Relaxed structures from a DFT study of the Σ51 (551)[1-10] symmetric tilt grain boundary in rock-salt TiC

They can include metastable forms and reference structures, such as a clean host or a free molecule. Learned potentials proposed many of the starting structures, and made any amorphous part.

One form of the boundary (40 C and 40 Ti atoms), relaxed in r2SCAN:
80
Lattice="3.0601 0 0 1.53 10.9266 0 0 0 24.6886" pbc="T T T"
Ti 3.825 7.74 0.205
C 3.825 5.614 0.449
Ti 0.765 3.475 0.688
C 0.765 1.305 1.002
Ti 2.295 10.07 1.407
C 2.295 7.965 1.767
Ti 2.295 5.851 1.965
C 2.295 3.688 2.175
Ti 2.295 1.516 2.429
C 3.825 10.293 2.99
Ti 3.825 8.156 3.312
C 3.825 6.059 3.53
Ti 0.765 3.945 3.636
C 0.765 1.733 3.933
Ti 2.295 10.492 4.405
C 2.295 8.404 5.011
C 2.295 4.073 5.138
Ti 2.295 6.227 5.064
Ti 2.295 2.029 5.185
C 2.295 0.288 6.22
Ti 0.765 4.163 6.605
C 3.825 6.195 6.656
Ti 3.825 8.343 6.73
C 3.825 10.472 7.321
Ti 2.295 1.661 7.914
C 2.295 3.797 8.015
Ti 2.295 6.059 8.225
C 2.295 8.138 8.375
Ti 2.295 10.196 8.886
C 0.765 1.454 9.219
Ti 0.765 3.641 9.542
C 3.825 5.778 9.729
Ti 3.825 7.896 10.011
C 3.825 10.025 10.334
Ti 2.295 1.25 10.784
C 2.295 3.399 11.031
Ti 2.295 5.546 11.274
C 2.295 7.681 11.51
Ti 2.295 9.819 11.862
C 0.765 1.046 12.241
Ti 0.765 3.187 12.55
C 0.765 5.313 12.793
Ti 3.825 7.452 13.032
C 3.825 9.622 13.346
Ti 2.295 0.856 13.751
C 2.295 2.962 14.111
Ti 2.295 5.076 14.309
C 2.295 7.238 14.519
Ti 2.295 9.411 14.773
C 0.765 0.634 15.334
Ti 0.765 2.77 15.656
C 0.765 4.868 15.874
Ti 3.825 6.982 15.981
C 3.825 9.193 16.278
Ti 2.295 0.434 16.75
C 2.295 2.522 17.356
Ti 2.295 4.7 17.408
C 2.295 6.854 17.482
Ti 2.295 8.897 17.53
C 2.295 10.639 18.564
Ti 3.825 6.764 18.949
C 0.765 4.732 19
Ti 0.765 2.584 19.075
C 0.765 0.454 19.665
Ti 2.295 9.266 20.259
C 2.295 7.13 20.359
Ti 2.295 4.868 20.569
C 2.295 2.789 20.719
Ti 2.295 0.731 21.23
C 3.825 9.473 21.563
Ti 3.825 7.286 21.887
C 0.765 5.149 22.073
Ti 0.765 3.031 22.355
C 0.765 0.901 22.679
Ti 2.295 9.677 23.129
C 2.295 7.527 23.375
Ti 2.295 5.381 23.618
C 2.295 3.245 23.855
Ti 2.295 1.108 24.206
C 3.825 9.88 24.586

One form of the boundary (40 C and 40 Ti atoms), relaxed in r2SCAN:
80
Lattice="3.0601 0 0 1.53 10.9266 0 0 0 24.5167" pbc="T T T"
C 2.302 7.826 0.015
Ti 2.295 5.697 0.213
C 2.289 3.535 0.419
Ti 2.284 1.376 0.686
C 3.832 10.157 1.256
Ti 3.825 8.032 1.539
C 3.832 5.904 1.763
Ti 0.756 3.77 1.884
C 0.743 1.591 2.164
Ti 2.281 10.347 2.684
C 2.332 8.27 3.19
Ti 2.311 6.117 3.268
C 2.29 3.866 3.395
Ti 2.257 1.8 3.476
C 0.707 0.82 4.83
Ti 0.764 4.135 4.83
C 3.856 6.173 4.83
Ti 3.948 8.34 4.83
C 4.372 10.733 4.83
Ti 2.257 1.8 6.183
C 2.29 3.866 6.265
Ti 2.311 6.117 6.391
C 2.332 8.27 6.47
Ti 2.281 10.347 6.976
C 0.743 1.591 7.496
Ti 0.756 3.77 7.776
C 3.832 5.904 7.897
Ti 3.825 8.032 8.121
C 3.832 10.157 8.404
Ti 2.284 1.376 8.974
C 2.289 3.535 9.241
Ti 2.295 5.697 9.447
C 2.302 7.826 9.645
Ti 2.299 9.945 10
C 0.761 1.171 10.435
Ti 0.761 3.323 10.738
C 0.765 5.463 10.959
Ti 3.829 7.604 11.181
C 3.829 9.755 11.483
Ti 2.291 0.982 11.919
C 2.288 3.1 12.273
Ti 2.295 5.23 12.471
C 2.301 7.391 12.677
Ti 2.306 9.55 12.944
C 0.758 0.769 13.514
Ti 0.765 2.894 13.797
C 0.759 5.022 14.022
Ti 3.834 7.157 14.143
C 3.847 9.335 14.422
Ti 2.309 0.58 14.942
C 2.258 2.657 15.449
Ti 2.279 4.81 15.527
C 2.301 7.06 15.653
Ti 2.333 9.126 15.735
C 0.219 0.193 17.088
Ti 0.642 2.587 17.088
C 0.735 4.754 17.088
Ti 3.826 6.791 17.088
C 3.884 10.106 17.088
Ti 2.333 9.126 18.442
C 2.301 7.06 18.523
Ti 2.279 4.81 18.65
C 2.258 2.657 18.728
Ti 2.309 0.58 19.234
C 3.847 9.335 19.754
Ti 3.834 7.157 20.034
C 0.759 5.022 20.155
Ti 0.765 2.894 20.38
C 0.758 0.769 20.662
Ti 2.306 9.55 21.232
C 2.301 7.391 21.5
Ti 2.295 5.23 21.705
C 2.288 3.1 21.903
Ti 2.291 0.982 22.258
C 3.829 9.755 22.693
Ti 3.829 7.604 22.996
C 0.765 5.463 23.217
Ti 0.761 3.323 23.439
C 0.761 1.171 23.742
Ti 2.299 9.945 24.177

One form of the boundary (80 C and 80 Ti atoms), relaxed in r2SCAN:
160
Lattice="6.1201 0 0 -1.53 10.9266 0 0 0 24.4723" pbc="T T T"
Ti 0.765 9.947 0.173
Ti 3.825 9.947 0.174
C 0.766 7.829 0.515
C 3.826 7.829 0.515
Ti 0.768 5.7 0.733
Ti 3.825 5.703 0.719
C 0.768 3.53 0.965
C 3.824 3.537 0.956
Ti 0.761 1.372 1.206
Ti 3.824 1.371 1.209
C -0.756 10.161 1.759
C 2.283 10.156 1.752
Ti -0.763 8.042 2.032
Ti 2.298 8.04 2.029
C -0.754 5.917 2.273
C 2.291 5.911 2.274
Ti 2.308 3.767 2.405
Ti 5.349 3.778 2.393
C 5.326 1.585 2.694
C 2.306 1.56 2.792
Ti 0.773 10.338 3.168
Ti 3.816 10.31 3.213
Ti 3.833 6.187 3.749
C 0.766 8.296 3.713
C 3.825 8.292 3.686
Ti 0.774 6.156 3.78
C 3.842 3.903 3.875
Ti 0.703 1.721 4.007
Ti 3.861 1.825 4.021
C 0.774 3.883 4.014
C 5.316 0.462 5.337
C 0.813 3.211 5.337
Ti 2.467 4.259 5.337
Ti 5.224 4.261 5.337
C -0.773 6.263 5.337
C 2.315 6.268 5.337
Ti -0.758 8.361 5.337
Ti 2.278 8.358 5.337
C -0.976 10.837 5.337
C 2.445 10.855 5.337
Ti 0.703 1.721 6.667
Ti 3.861 1.825 6.653
C 0.774 3.883 6.66
C 3.842 3.903 6.799
Ti 0.774 6.156 6.894
Ti 3.833 6.187 6.925
C 0.766 8.296 6.961
C 3.825 8.292 6.987
Ti 0.773 10.338 7.506
Ti 3.816 10.31 7.461
C 2.306 1.56 7.882
C 5.326 1.585 7.98
Ti 2.308 3.767 8.269
Ti 5.349 3.778 8.281
C -0.754 5.917 8.401
C 2.291 5.911 8.399
Ti -0.763 8.042 8.641
Ti 2.298 8.04 8.644
C -0.756 10.161 8.914
C 2.283 10.156 8.922
Ti 0.761 1.372 9.468
Ti 3.824 1.371 9.465
C 0.768 3.53 9.708
C 3.824 3.537 9.718
Ti 0.768 5.7 9.941
Ti 3.825 5.703 9.954
C 0.766 7.829 10.159
C 3.826 7.829 10.159
Ti 0.765 9.947 10.501
Ti 3.825 9.947 10.499
C 2.291 1.174 10.91
C 5.356 1.17 10.91
Ti 2.297 3.319 11.223
Ti 5.353 3.321 11.229
C -0.765 5.463 11.455
C 2.295 5.463 11.455
Ti -0.763 7.605 11.681
Ti 2.293 7.608 11.687
C -0.765 9.756 12
C 2.299 9.753 12
Ti 0.765 0.98 12.411
Ti 3.826 0.98 12.409
C 0.764 3.098 12.751
C 3.824 3.097 12.751
Ti 0.765 5.223 12.956
Ti 3.822 5.226 12.969
C 0.766 7.39 13.192
C 3.822 7.397 13.202
Ti 0.766 9.556 13.445
Ti 3.829 9.554 13.442
C 2.307 0.77 13.988
C 5.346 0.766 13.996
Ti 2.292 2.886 14.265
Ti 5.353 2.885 14.268
C 2.299 5.016 14.511
C 5.344 5.01 14.509
Ti -0.759 7.149 14.629
Ti 2.283 7.16 14.641
C -0.736 9.341 14.93
C 2.284 9.366 15.028
Ti 0.774 0.616 15.449
Ti 3.817 0.588 15.404
C 0.765 2.635 15.923
C 3.824 2.63 15.949
Ti 0.757 4.74 15.985
Ti 3.816 4.77 16.016
C 0.749 7.023 16.111
C 3.816 7.043 16.25
Ti 3.887 9.205 16.243
Ti 0.729 9.101 16.257
C 2.146 0.072 17.573
C 5.566 0.09 17.573
Ti 2.312 2.569 17.573
Ti 5.348 2.566 17.573
C 2.275 4.658 17.573
C 5.363 4.664 17.573
Ti -0.634 6.666 17.573
Ti 2.123 6.668 17.573
C 3.777 7.715 17.573
C -0.726 10.465 17.573
C 3.816 7.043 18.896
Ti 0.729 9.101 18.889
Ti 3.887 9.205 18.903
C 0.749 7.023 19.035
Ti 3.816 4.77 19.13
C 0.765 2.635 19.224
C 3.824 2.63 19.197
Ti 0.757 4.74 19.161
Ti 0.774 0.616 19.697
Ti 3.817 0.588 19.742
C 2.284 9.366 20.118
C -0.736 9.341 20.216
Ti -0.759 7.149 20.517
Ti 2.283 7.16 20.505
C 2.299 5.016 20.636
C 5.344 5.01 20.637
Ti 2.292 2.886 20.881
Ti 5.353 2.885 20.878
C 2.307 0.77 21.158
C 5.346 0.766 21.151
Ti 0.766 9.556 21.701
Ti 3.829 9.554 21.704
C 3.822 7.397 21.945
C 0.766 7.39 21.954
Ti 0.765 5.223 22.191
Ti 3.822 5.226 22.177
C 0.764 3.098 22.395
C 3.824 3.097 22.395
Ti 0.765 0.98 22.736
Ti 3.826 0.98 22.737
C -0.765 9.756 23.146
C 2.299 9.753 23.146
Ti -0.763 7.605 23.465
Ti 2.293 7.608 23.459
C -0.765 5.463 23.691
C 2.295 5.463 23.691
Ti 2.297 3.319 23.923
Ti 5.353 3.321 23.917
C 2.291 1.174 24.236
C 5.356 1.17 24.236

One form of the boundary (42 C and 42 Ti atoms), relaxed in r2SCAN:
84
Lattice="3.0601 0 0 1.53 10.9266 0 0 0 25.7308" pbc="T T T"
C 2.295 8.204 0.002
Ti 2.295 6.073 0.315
C 2.295 3.963 0.509
Ti 2.295 1.832 0.619
C 3.825 10.572 0.969
Ti 3.825 8.441 1.444
Ti 0.765 4.107 2.033
C 3.825 6.299 2.024
C 0.765 1.996 2.126
Ti 2.295 10.876 2.276
C 2.295 9.031 3.19
Ti 2.295 2.024 3.512
C 2.295 4.072 3.614
Ti 2.295 6.202 3.621
C 2.295 8.391 4.399
Ti 3.825 10.123 4.508
C 0.765 0.948 4.748
Ti 0.765 3.947 5.155
C 3.825 5.906 5.373
Ti 3.825 7.808 5.847
C 2.295 10.898 5.779
Ti 2.295 1.462 6.496
C 2.295 3.553 6.648
Ti 2.295 5.647 7.033
C 2.295 7.824 7.275
Ti 2.295 9.965 7.665
C 0.765 1.247 7.928
Ti 0.765 3.373 8.239
C 3.825 5.47 8.517
Ti 3.825 7.583 8.831
C 3.825 9.777 9.032
Ti 2.295 1.03 9.427
C 2.295 3.148 9.762
Ti 2.295 5.257 10.068
C 2.295 7.392 10.316
Ti 2.295 9.541 10.588
C 0.765 0.794 10.899
Ti 0.765 2.954 11.28
C 0.765 5.043 11.63
Ti 3.825 7.156 11.837
C 3.825 9.333 12.04
Ti 2.295 0.578 12.338
C 2.295 2.723 12.867
Ti 2.295 4.854 13.18
C 2.295 6.964 13.374
Ti 2.295 9.094 13.484
C 0.765 0.354 13.834
Ti 0.765 2.485 14.309
C 0.765 4.627 14.889
Ti 3.825 6.819 14.898
C 3.825 8.93 14.992
Ti 2.295 0.051 15.141
C 2.295 1.895 16.055
Ti 2.295 8.903 16.377
Ti 2.295 4.725 16.487
C 2.295 6.854 16.48
C 2.295 2.536 17.264
Ti 0.765 0.803 17.373
C 3.825 9.978 17.614
Ti 3.825 6.98 18.02
C 0.765 5.021 18.239
C 2.295 0.028 18.645
Ti 0.765 3.118 18.713
Ti 2.295 9.465 19.361
C 2.295 7.374 19.513
Ti 2.295 5.279 19.898
C 2.295 3.103 20.14
Ti 2.295 0.962 20.53
C 3.825 9.68 20.793
Ti 3.825 7.554 21.105
C 0.765 5.456 21.382
Ti 0.765 3.343 21.696
C 0.765 1.15 21.898
Ti 2.295 9.897 22.293
C 2.295 7.779 22.628
Ti 2.295 5.669 22.934
C 2.295 3.535 23.181
Ti 2.295 1.386 23.453
C 3.825 10.133 23.764
Ti 3.825 7.972 24.146
C 3.825 5.883 24.495
Ti 0.765 3.77 24.703
C 0.765 1.593 24.905
Ti 2.295 10.348 25.203

The cleaved cell (40 C and 40 Ti atoms, net moment 2 μB), relaxed in r2SCAN:
80
Lattice="3.0601 0 0 1.53 10.9266 0 0 0 37.6886" pbc="T T F"
Ti 2.335 2.006 7.001
C 2.334 3.91 7.265
Ti 2.334 5.997 7.681
C 2.334 8.101 7.823
C 0.804 1.485 8.236
Ti 2.334 10.129 8.195
Ti 0.804 3.68 8.775
C 3.864 5.774 8.998
Ti 3.864 7.889 9.329
C 3.864 10.045 9.535
Ti 2.334 1.273 9.944
C 2.334 3.395 10.263
Ti 2.334 5.528 10.618
C 2.334 7.678 10.827
Ti 2.334 9.845 11.141
C 0.804 1.054 11.427
Ti 0.804 3.17 11.789
C 0.804 5.299 12.066
Ti 3.864 7.457 12.321
C 3.864 9.634 12.594
Ti 2.333 0.859 12.972
C 2.333 2.949 13.353
Ti 2.333 5.056 13.586
C 2.333 7.233 13.8
Ti 2.333 9.419 14.036
C 0.803 0.629 14.569
Ti 0.803 2.754 14.901
C 0.802 4.85 15.137
Ti 3.862 6.971 15.247
C 3.862 9.192 15.537
Ti 2.332 0.425 15.987
C 2.332 2.504 16.608
Ti 2.332 4.678 16.664
C 2.332 6.841 16.747
Ti 2.332 8.89 16.787
C 2.331 10.635 17.824
Ti 3.862 6.742 18.206
Ti 0.801 2.561 18.334
C 0.801 4.706 18.261
C 0.801 0.436 18.933
Ti 2.331 9.248 19.514
C 2.331 7.108 19.614
Ti 2.331 4.837 19.83
C 2.33 2.766 19.987
Ti 2.33 0.717 20.503
C 3.86 9.458 20.814
Ti 3.861 7.258 21.136
C 0.8 5.117 21.333
Ti 0.8 3.008 21.64
C 0.8 0.892 21.954
Ti 2.331 9.673 22.37
C 2.33 7.502 22.607
Ti 2.33 5.342 22.88
C 2.328 3.221 23.154
Ti 2.329 1.11 23.504
C 3.86 9.883 23.816
Ti 3.862 7.711 24.107
C 0.8 5.568 24.386
Ti 0.799 3.449 24.694
C 0.798 1.314 25.017
Ti 2.333 10.089 25.294
C 2.331 7.944 25.616
Ti 2.328 5.79 25.898
C 2.327 3.657 26.24
Ti 2.33 1.543 26.494
C 3.859 10.312 26.868
Ti 3.864 8.138 27.081
C 3.861 6.013 27.408
Ti 0.793 3.905 27.713
C 0.783 1.736 28.105
Ti 2.35 10.485 28.217
C 2.338 8.381 28.659
Ti 2.323 6.266 28.886
C 2.317 4.094 29.389
Ti 2.291 1.978 29.478
Ti 3.88 8.494 30.102
C 1.21 0.317 30.404
C 3.866 6.51 30.399
Ti 0.787 4.588 30.688
C 2.317 10.068 30.655

The cleaved cell (40 C and 40 Ti atoms, net moment 1.3 μB), relaxed in r2SCAN:
80
Lattice="3.0601 0 0 1.53 10.9266 0 0 0 37.6886" pbc="T T F"
C 2.298 0.439 6.93
Ti 0.768 4.299 7.079
C 3.828 6.187 7.356
C 3.828 10.258 7.555
Ti 3.828 8.145 7.756
Ti 2.298 1.837 8.341
C 2.298 3.89 8.408
Ti 2.298 5.972 8.897
C 2.298 8.099 9.079
Ti 2.298 10.23 9.415
C 0.768 1.484 9.646
Ti 0.768 3.654 10.093
C 3.828 5.747 10.37
Ti 3.828 7.887 10.68
C 3.828 10.064 10.836
Ti 2.298 1.277 11.275
C 2.298 3.393 11.546
Ti 2.298 5.526 11.876
C 2.298 7.687 12.114
Ti 2.298 9.844 12.409
C 0.768 1.056 12.753
Ti 0.768 3.178 13.094
C 0.768 5.298 13.377
Ti 3.828 7.454 13.62
C 3.828 9.636 13.893
Ti 2.298 0.86 14.275
C 2.298 2.953 14.654
Ti 2.298 5.062 14.875
C 2.298 7.238 15.091
Ti 2.298 9.419 15.323
C 0.768 0.633 15.873
Ti 0.768 2.761 16.198
C 0.768 4.855 16.435
Ti 3.828 6.973 16.544
C 3.828 9.195 16.831
Ti 2.298 0.43 17.289
C 2.298 2.51 17.909
Ti 2.298 4.683 17.965
C 2.298 6.845 18.038
Ti 2.298 8.894 18.081
C 2.298 10.64 19.117
Ti 3.828 6.749 19.502
Ti 0.768 2.566 19.625
C 0.768 4.714 19.553
C 0.768 0.445 20.225
Ti 2.298 9.262 20.808
C 2.298 7.121 20.903
Ti 2.298 4.846 21.124
C 2.298 2.773 21.285
Ti 2.298 0.726 21.799
C 3.828 9.471 22.111
Ti 3.828 7.273 22.428
C 0.768 5.127 22.624
Ti 0.768 3.015 22.929
C 0.768 0.901 23.258
Ti 2.298 9.69 23.664
C 2.298 7.516 23.895
Ti 2.298 5.351 24.155
C 2.298 3.228 24.444
Ti 2.298 1.119 24.805
C 3.828 9.895 25.124
Ti 3.828 7.734 25.396
C 3.828 5.585 25.68
Ti 0.768 3.447 25.981
C 0.768 1.322 26.348
Ti 2.298 10.107 26.596
C 2.298 7.952 26.899
Ti 2.298 5.808 27.125
C 2.298 3.672 27.498
Ti 2.298 1.538 27.821
C 3.828 10.309 28.204
Ti 3.828 8.16 28.406
C 3.828 6.05 28.748
Ti 0.768 3.954 28.981
C 0.768 1.755 29.524
Ti 2.298 10.393 29.549
C 2.298 8.372 29.912
Ti 2.298 6.272 30.065
C 2.298 4.185 30.491
Ti 2.298 2.28 30.759
